Relaxed point defects in PbGe2I6 (P-31m)

Each is one defect in a periodic cell, named by the atoms that it adds and removes. Nearby atoms may have rearranged, and its site needn't be the most stable one. Unless it was free, the lattice is the bulk crystal's, which may come from another functional.

One interstitial H atom (Ge12HI36Pb6, charge +1), relaxed in r2SCAN+rVV10:
55
Lattice="0 -13.0199 0 -11.2755 -6.5099 0 0 0 -13.9826" pbc="T T T"
Ge -3.743 -2.167 -13.968
Ge -3.722 -10.815 -13.937
I -8.858 -15.235 -12.203
I -4.862 -13.003 -12.22
I -8.858 -10.734 -12.209
I -1.372 -10.7 -12.21
I -5.094 -8.828 -12.208
I -1.132 -6.483 -12.209
I -5.087 -4.15 -12.213
I -1.36 -2.284 -12.213
I -8.703 -6.415 -11.984
H -9.306 -5.423 -10.547
I -9.912 -17.357 -8.988
I -6.169 -15.327 -8.804
I -10.173 -13.012 -8.822
I -2.661 -13.04 -8.8
I -6.187 -10.744 -8.802
I -9.955 -8.842 -8.81
I -2.453 -8.801 -8.806
I -6.352 -6.546 -8.805
I -2.433 -4.217 -8.795
Ge -11.239 -10.828 -7.069
Ge -3.749 -15.179 -7.036
Pb -7.511 -13.035 -7.014
Ge -3.768 -10.861 -7.017
Ge -7.485 -8.713 -6.992
Ge -0.056 -8.601 -6.984
Pb -3.754 -6.524 -7.015
Ge -7.423 -4.372 -7.003
Pb -0.007 -0.049 -6.984
I -8.843 -15.374 -5.281
I -1.316 -10.705 -5.251
I -4.846 -13.015 -5.217
I -8.832 -10.71 -5.234
I -5.087 -8.822 -5.222
I -1.025 -6.601 -5.249
I -8.581 -6.517 -5.246
I -5.112 -4.207 -5.231
I -1.313 -2.325 -5.224
I -9.969 -17.19 -1.793
I -6.237 -15.343 -1.81
I -10.206 -13.014 -1.8
I -2.668 -12.999 -1.812
I -6.264 -10.615 -1.798
I -9.969 -8.816 -1.799
I -2.443 -8.796 -1.8
I -2.444 -4.212 -1.809
I -6.491 -6.484 -1.749
Ge -7.514 -17.22 -0.051
Pb -0.062 -13.001 -0.055
Ge -7.496 -8.807 -0.084
Pb -7.539 -13.007 -0.006
Ge -0.032 -8.627 -0.04
Pb -3.796 -6.492 -0.01
Ge -0.038 -4.346 -0.018

One interstitial H atom (Ge12HI36Pb6, charge -1), loosely relaxed in r2SCAN+rVV10:
55
Lattice="0 -13.0199 0 -11.2755 -6.5099 0 0 0 -13.9826" pbc="T T T"
Ge -3.76 -2.175 -13.971
I -8.846 -15.318 -12.222
I -4.882 -13.001 -12.21
I -8.835 -10.728 -12.231
I -1.322 -10.71 -12.212
I -5.076 -8.792 -12.236
I -8.623 -6.508 -12.228
I -1.107 -6.513 -12.221
I -5.086 -4.237 -12.217
I -1.305 -2.285 -12.205
I -6.197 -15.334 -8.85
I -2.696 -13.027 -8.851
I -6.237 -10.709 -8.87
I -9.901 -8.764 -8.899
I -2.429 -4.199 -8.854
I -9.845 -17.164 -8.752
I -10.293 -12.977 -8.757
I -6.371 -6.514 -8.844
I -2.426 -8.946 -8.742
Ge -11.256 -10.834 -7.154
Pb -11.261 -19.463 -7.144
Ge -7.526 -17.357 -7.124
Pb -7.598 -13.027 -7.147
Ge -3.768 -10.856 -7.112
Ge -7.507 -8.67 -7.071
Pb -3.672 -6.562 -7.106
Ge -3.765 -2.174 -6.944
Ge -0.024 -8.689 -5.6
I -4.973 -13.106 -5.258
I -8.813 -10.695 -5.296
I -5.077 -8.788 -5.272
I -8.638 -6.504 -5.285
I -4.977 -4.26 -5.25
I -1.344 -2.181 -5.268
I -8.461 -15.309 -5.108
I -1.582 -11.103 -5.095
I -1.198 -6.09 -5.106
H -0.051 -8.702 -3.99
I -9.943 -17.233 -1.809
I -6.151 -15.353 -1.773
I -2.711 -13.061 -1.765
I -10.181 -13.014 -1.797
I -6.19 -10.722 -1.82
I -9.955 -8.829 -1.824
I -2.441 -8.831 -1.811
I -6.432 -6.519 -1.822
I -2.437 -4.166 -1.768
Ge -11.274 -15.193 -0.026
Pb -7.515 -13.029 -0.033
Pb -0.005 -13.016 -0.032
Ge -11.274 -10.844 -0.012
Ge -3.768 -10.849 -0.016
Ge -7.52 -8.684 -0.027
Pb -3.756 -6.511 -0.041
Ge -7.517 -4.349 -0.018

One interstitial H atom (Ge12HI36Pb6, atomic moments summing to 0.7 μB), loosely relaxed in r2SCAN+rVV10:
55
Lattice="0 -13.0199 0 -11.2755 -6.5099 0 0 0 -13.9826" pbc="T T T"
Ge -0.001 -8.679 -13.971
I -8.86 -15.311 -12.227
I -4.86 -13.007 -12.194
I -8.827 -10.705 -12.247
I -1.316 -10.703 -12.226
I -5.097 -8.798 -12.246
I -8.616 -6.52 -12.245
I -1.108 -6.523 -12.233
I -5.085 -4.215 -12.194
I -1.321 -2.298 -12.196
I -6.216 -15.34 -8.875
I -2.681 -13.013 -8.871
I -6.201 -10.705 -8.909
I -9.94 -8.797 -8.919
I -6.403 -6.519 -8.908
I -2.417 -4.208 -8.878
I -9.885 -17.168 -8.772
I -10.25 -12.991 -8.797
I -2.414 -8.905 -8.763
Ge -11.211 -10.812 -7.295
Ge -3.822 -10.823 -7.257
Ge -7.522 -4.41 -7.274
Pb -11.257 -19.507 -7.165
Pb -7.553 -13 -7.178
Pb -3.741 -6.548 -7.159
Ge -7.517 -8.672 -6.954
Ge -3.765 -2.175 -6.913
I -4.947 -13.095 -5.267
I -8.81 -10.701 -5.303
I -5.108 -8.785 -5.293
I -8.631 -6.53 -5.296
I -4.984 -4.248 -5.258
I -1.354 -2.21 -5.279
I -8.554 -15.321 -5.114
Ge -11.274 -15.201 -5.07
I -1.492 -10.976 -5.095
I -1.199 -6.249 -5.124
H -11.273 -15.192 -3.523
I -9.914 -17.256 -1.801
I -6.16 -15.354 -1.807
I -10.169 -12.98 -1.795
I -2.707 -13.042 -1.804
I -6.188 -10.726 -1.844
I -9.968 -8.818 -1.844
I -2.483 -8.832 -1.8
I -6.422 -6.503 -1.842
I -2.431 -4.168 -1.806
Ge -7.519 -8.682 -0.065
Ge -3.76 -15.189 -0.019
Pb -7.495 -13.024 -0.034
Ge -3.789 -10.856 -0.021
Pb -3.771 -6.489 -0.043
Ge -7.495 -4.356 -0.02
Ge -0.001 -4.309 -0.023
Pb -0.017 -0.012 -0.037
